Relaxed crystal structures

V7As (Im-3m), relaxed in PBEsol:
{"group": "Im-3m", "cell": {"a": 5.906}, "sites": [["As", "2a", 0, 0, 0], ["V", "6b", 0, 0.5, 0.5], ["V", "8c", 0.25, 0.25, 0.25]]}

V9As (P4/m), relaxed in PBEsol:
{"group": "P4/m", "cell": {"a": 6.515, "c": 3.059}, "sites": [["As", "1a", 0, 0, 0], ["V", "4j", 0.2, 0.3892, 0], ["V", "4k", 0.3098, 0.0982, 0.5], ["V", "1d", 0.5, 0.5, 0.5]]}

V9As (R-3m), relaxed in PBEsol:
{"group": "R-3m", "cell": {"a": 4.2, "c": 25.392}, "sites": [["As", "3a", 0, 0, 0], ["V", "6c", 0, 0, 0.1004], ["V", "6c", 0, 0, 0.1997], ["V", "6c", 0, 0, 0.2953], ["V", "6c", 0, 0, 0.3979], ["V", "3b", 0, 0, 0.5]]}

V6As (Cmmm), relaxed in PBEsol:
{"group": "Cmmm", "cell": {"a": 4.74, "b": 8.541, "c": 4.585}, "sites": [["As", "2b", 0.5, 0, 0], ["V", "4e", 0.25, 0.25, 0], ["V", "4k", 0, 0, 0.2598], ["V", "4j", 0, 0.3308, 0.5]]}
